Relaxed structures from a DFT study of the aqueous equilibrium [ReO3Cl(H2O)2] ⇌ [ReO3Cl(OH)(H2O)]⁻ + H⁺

They can include metastable forms and fragments. Learned potentials proposed many of the starting structures.

A dissolved species (1 Cl, 4 H, 5 O and 1 Re atoms, singlet), relaxed in B3LYP-D4 in a continuum of water:
11
pbc="F F F"
Re -0.023 1.036 -0.339
Cl -0.752 -0.545 -2.057
O -1.42 2.009 -0.499
O 1.117 1.786 -1.371
O 0.552 1.372 1.249
O 1.445 -0.703 -0.108
O -1.302 -0.456 0.842
H 1.257 -1.53 -0.585
H 1.633 -0.953 0.813
H -0.889 -0.76 1.669
H -1.619 -1.255 0.386

A dissolved species (1 Cl, 2 H, 4 O and 1 Re atoms, singlet), relaxed in B3LYP-D4 in a continuum of water:
8
pbc="F F F"
Re -0.545 -0.14 -0.735
Cl 1.563 0.201 -1.606
O -0.903 -1.62 0.041
O -1.333 -0.255 -2.245
O -1.317 1.172 0.041
O 0.874 -0.016 1.182
H 1.304 0.844 1.333
H 0.357 -0.187 1.989

A dissolved species (1 Cl, 3 O and 1 Re atoms, singlet), relaxed in B3LYP-D4 in a continuum of water:
5
pbc="F F F"
Re -0.072 -0.036 0.069
Cl 1.468 0.746 -1.376
O -1.634 0.295 -0.525
O 0.124 0.715 1.585
O 0.115 -1.72 0.247

A dissolved species (1 Cl, 4 H, 5 O and 1 Re atoms, singlet), relaxed in B3LYP-D4 in a continuum of water:
11
pbc="F F F"
Re 0.206 -0.885 -0.605
Cl -1.686 -1.197 0.911
O 1.47 0.093 -1.247
O -0.679 -1.393 -1.977
O 0.996 -2.308 -0.08
O -0.906 1.115 -0.732
O 0.909 0.127 1.327
H -0.325 1.895 -0.731
H -1.613 1.296 -0.088
H 0.259 0.282 2.034
H 1.37 0.973 1.187

A dissolved species with 12 outer waters (1 Cl, 28 H, 17 O and 1 Re atoms, singlet), relaxed in B3LYP-D4 in a continuum of water:
47
pbc="F F F"
Re -0.679 2.025 -0.826
Cl -1.227 1.025 -3.025
O -2.079 3.013 -0.903
O 0.546 2.988 -1.542
O -0.263 2.04 0.854
O 0.673 0.284 -0.917
O -2.002 0.343 -0.186
H 0.324 -0.588 -1.287
H 1.091 0.058 -0.032
H -1.562 -0.229 0.523
H -2.373 -0.286 -0.859
O -0.324 -3.468 0.5
H -0.54 -2.678 1.053
H 0.49 -3.832 0.88
O -0.883 -1.081 1.711
H 0.009 -0.695 1.844
H -1.429 -0.87 2.511
O -2.599 -0.332 3.671
H -3.112 0.268 3.071
H -3.224 -1.024 3.936
O 1.773 -0.281 1.422
H 2.312 -1.086 1.388
H 2.42 0.475 1.491
O -3.766 1.381 1.868
H -3.257 2.188 2.114
H -3.308 1.054 1.069
O 4.826 1.025 -0.954
H 4.141 0.767 -1.625
H 5.333 0.216 -0.786
O 3.468 1.785 1.298
H 4.003 1.532 0.502
H 4.113 1.904 2.012
O 2.817 0.503 -2.718
H 2.064 0.6 -2.098
H 2.685 -0.408 -3.069
O -0.142 -2.045 -1.813
H -0.124 -2.632 -1.014
H -1.097 -1.944 -2.018
O -2.063 3.498 2.495
H -1.794 3.466 3.426
H -1.33 3.068 2.01
O 2.023 -2.044 -3.563
H 1.239 -2.13 -2.973
H 2.591 -2.796 -3.338
O -2.911 -1.561 -1.897
H -3.491 -2.233 -1.504
H -3.364 -1.265 -2.702

A dissolved species with 12 outer waters (1 Cl, 28 H, 17 O and 1 Re atoms, singlet), relaxed in B3LYP-D4 in a continuum of water:
47
pbc="F F F"
Re -2.062 -2.393 -2.803
Cl -1.408 -2.942 -0.415
O -3.642 -2.976 -2.475
O -1.2 -3.789 -3.307
O -2.243 -1.47 -4.245
O -0.094 -1.376 -2.699
O -2.638 -0.529 -1.801
H 0.626 -1.684 -2.057
H -0.155 -0.385 -2.621
H -2.02 0.235 -1.946
H -2.923 -0.499 -0.831
O 2.342 -0.457 2.593
H 2.837 -1.049 3.178
H 2.11 0.34 3.134
O -2.429 2.167 1.477
H -1.715 2.394 0.862
H -1.964 1.843 2.289
O -3.453 -0.242 0.657
H -3.098 0.638 0.95
H -3.054 -0.887 1.261
O -0.651 1.186 -2.255
H -0.606 1.939 -2.863
H -0.172 1.44 -1.416
O -1.212 0.897 3.588
H -0.336 1.268 3.834
H -0.978 0.201 2.935
O 0.607 1.541 0.06
H 1.515 1.193 -0.095
H 0.192 0.813 0.586
O 2.967 0.095 0.011
H 3.886 0.35 -0.159
H 2.904 -0.094 0.981
O 1.437 1.787 3.87
H 1.859 2.173 4.652
H 1.384 2.514 3.194
O 1.879 -2.123 -1.177
H 2.309 -1.334 -0.759
H 1.567 -2.665 -0.436
O 1.052 3.558 1.86
H 0.886 2.879 1.158
H 1.827 4.053 1.556
O -0.202 -0.639 1.519
H -0.471 -1.372 0.936
H 0.699 -0.841 1.854
O 1.133 -1.846 -5.241
H 0.709 -1.697 -4.371
H 2.001 -2.217 -5.025

A dissolved species with 12 outer waters (1 Cl, 24 H, 15 O and 1 Re atoms, singlet), relaxed in B3LYP-D4 in a continuum of water:
41
pbc="F F F"
Re 0.722 2.589 -2.316
Cl 2.476 2.445 -3.838
O -0.875 2.791 -2.894
O 1.175 4.16 -1.811
O 0.739 1.677 -0.872
O 2.461 -1.048 -1.77
H 2.816 -1.79 -2.282
H 1.894 -0.554 -2.398
O 2.23 1.442 4.846
H 2.278 1.718 3.896
H 1.923 2.227 5.323
O -0.537 -4.228 -0.28
H 0.094 -4.859 -0.658
H -1.162 -4.014 -1.016
O 0.518 0.475 -3.193
H -0.274 -0.011 -2.763
H 0.406 0.412 -4.156
O 0.316 -0.518 4.525
H -0.468 -0.315 5.059
H 0.97 0.191 4.746
O -2.295 -3.352 -2.22
H -2.02 -2.403 -2.222
H -2.123 -3.668 -3.12
O -3.101 1.043 -0.965
H -2.673 1.42 -0.152
H -3.915 0.623 -0.65
O 0.103 0.256 1.889
H 0.205 -0.499 1.261
H 0.095 -0.117 2.803
O -1.346 -0.772 -1.93
H -0.78 -1.046 -1.162
H -2.007 -0.123 -1.569
O -1.81 2.06 1.203
H -1.138 1.387 1.488
H -2.399 2.167 1.964
O 2.261 1.909 2.135
H 1.999 2.793 1.837
H 1.479 1.331 1.944
O 0.397 -1.651 -0.031
H 0.168 -2.612 -0.054
H 1.199 -1.537 -0.595

A dissolved species with 12 outer waters (1 Cl, 24 H, 15 O and 1 Re atoms, singlet), relaxed in B3LYP-D4 in a continuum of water:
41
pbc="F F F"
Re 1.084 -3.227 -1.477
Cl -0.622 -2.124 -2.626
O 0.009 -4.479 -1
O 1.674 -2.63 0.011
O 2.296 -4.058 -2.351
O 2.072 3.438 -0.751
H 2.002 3.632 0.215
H 1.902 2.474 -0.836
O 1.303 0.753 -1.169
H 0.902 0.467 -0.311
H 0.515 1.051 -1.701
O 0.87 1.746 3.09
H 0.165 1.895 3.739
H 0.462 1.176 2.388
O -2.455 0.714 -0.28
H -3.181 1.24 0.088
H -2.743 -0.233 -0.211
O -0.043 -4.786 1.861
H -0.665 -5.455 2.186
H -0.059 -4.883 0.89
O 1.857 4.022 1.948
H 1.202 4.726 2.072
H 1.462 3.225 2.387
O -2.997 -1.925 0.104
H -2.307 -2.113 0.787
H -2.759 -2.481 -0.653
O -0.931 1.643 -2.432
H -1.557 1.358 -1.729
H -0.793 2.608 -2.287
O -0.112 0.176 1.102
H -0.312 -0.732 1.426
H -0.958 0.478 0.696
O -0.206 4.289 -2
H -0.756 4.761 -1.357
H 0.625 4.057 -1.509
O 2.168 -1.41 -2.246
H 2.195 -1.298 -3.211
H 1.845 -0.522 -1.847
O -1.055 -2.258 2.041
H -0.673 -3.173 2.028
H -1.424 -2.144 2.93

A dissolved species (1 Cl, 1 H, 4 O and 1 Re atoms, charge -1, singlet), relaxed in B3LYP-D4 in a continuum of water:
7
pbc="F F F"
Re -0.098 -0.516 0.245
Cl -0.148 0.873 -2.045
O 0.494 1.244 0.725
O 0.913 -1.586 -0.641
O 0.081 -1.031 1.877
O -1.753 -0.817 -0.107
H 0.51 1.832 -0.054

A dissolved species (1 Cl, 3 H, 5 O and 1 Re atoms, charge -1, singlet), relaxed in B3LYP-D4 in a continuum of water:
10
pbc="F F F"
Re -0.335 0.489 -0.767
Cl 1.319 -1.521 -1.004
O -1.281 -0.989 0.133
O -1.45 1.613 -0.079
O 1.112 1.424 -0.971
O -0.896 0.277 -2.377
O 0.6 0.477 1.465
H -0.792 -1.827 0.11
H 0.177 -0.198 2.022
H 1.546 0.255 1.468

A dissolved species (1 Cl, 3 H, 5 O and 1 Re atoms, charge -1, singlet), relaxed in B3LYP-D4 in a continuum of water:
10
pbc="F F F"
Re 0.348 0.439 0.308
Cl -2.169 -0.119 -0.44
O -0.403 1.573 1.359
O 2.02 0.751 0.449
O 0.189 1.451 -1.326
O 0.03 -0.867 1.707
O 0.617 -1.189 -0.776
H -0.702 1.43 -1.716
H 0.249 -1.769 1.423
H -0.18 -1.7 -0.989

A dissolved species with 12 outer waters (1 Cl, 27 H, 17 O and 1 Re atoms, charge -1, singlet), relaxed in B3LYP-D4 in a continuum of water:
46
pbc="F F F"
Re -0.823 0.196 -0.656
Cl -0.062 -2.358 -0.412
O -1.541 -0.355 1.148
O -1.248 1.839 -0.354
O 0.417 0.272 -1.865
O -2.162 -0.402 -1.545
O 0.956 0.537 0.653
H -1.471 -1.311 1.303
H 0.825 0.55 1.626
H 1.885 0.201 0.446
O 2.841 -2.977 0.757
H 1.893 -2.853 0.54
H 2.86 -3.389 1.635
O 3.4 -0.301 0.271
H 3.334 -1.254 0.501
H 3.754 -0.284 -0.654
O -0.136 0.797 3.164
H -0.809 0.31 2.63
H -0.045 0.321 4.002
O 3.978 -4.014 -1.54
H 3.64 -3.73 -0.658
H 4.16 -4.961 -1.447
O 2.16 -0.858 -3.74
H 1.521 -0.41 -3.148
H 2.009 -1.817 -3.555
O -3.447 3.36 2.283
H -3.669 2.418 2.102
H -2.462 3.382 2.286
O 4.389 -0.271 -2.288
H 5.022 -0.997 -2.398
H 3.619 -0.511 -2.867
O -0.669 3.315 2.072
H -0.426 2.529 2.607
H -0.717 2.959 1.165
O 1.674 -3.467 -2.977
H 2.505 -3.716 -2.505
H 1.064 -3.21 -2.26
O -4.005 0.723 1.545
H -3.135 0.262 1.437
H -4.553 0.136 2.085
O -4.794 1.784 -0.954
H -4.567 1.333 -0.113
H -4.559 2.721 -0.779
O -4.019 4.391 -0.184
H -3.83 4.094 0.744
H -4.755 5.016 -0.104

A dissolved species with 12 outer waters (1 Cl, 27 H, 17 O and 1 Re atoms, charge -1, singlet), relaxed in B3LYP-D4 in a continuum of water:
46
pbc="F F F"
Re -0.128 1.489 -0.291
Cl 1.558 -0.696 -1.032
O -1.26 -0.062 -0.05
O -1.208 2.642 0.375
O 1.427 2.239 -0.118
O -0.392 1.633 -1.993
O 0.418 0.789 1.77
H -0.904 -0.917 0.233
H 0.145 -0.129 2.077
H 1.383 0.872 2.043
O -2.821 -2.203 -2.594
H -2.944 -2.718 -3.406
H -1.976 -2.533 -2.209
O 2.942 0.736 2.592
H 3.48 1.215 1.916
H 3.042 -0.214 2.369
O -0.494 -3.083 -1.392
H 0.206 -2.394 -1.358
H -0.07 -3.866 -1.775
O -0.866 2.479 3.656
H -0.434 1.904 2.99
H -0.541 2.148 4.506
O 0.018 -1.669 2.654
H -0.574 -2.258 2.125
H 0.93 -1.946 2.417
O -2.718 0.492 -3.152
H -1.856 0.823 -2.828
H -2.72 -0.474 -2.949
O -4.195 1.915 -1.362
H -3.726 1.34 -2.022
H -5.123 1.912 -1.638
O 2.641 -1.904 1.705
H 3.239 -2.659 1.597
H 2.385 -1.635 0.795
O 4.139 2.125 0.524
H 3.219 2.283 0.225
H 4.454 1.409 -0.073
O -1.621 -3.275 1.13
H -1.597 -4.196 1.43
H -1.217 -3.288 0.23
O 4.698 0.005 -1.215
H 5.164 -0.725 -0.778
H 3.76 -0.276 -1.23
O -2.992 4.38 -1.749
H -3.451 3.515 -1.623
H -3.419 4.773 -2.524
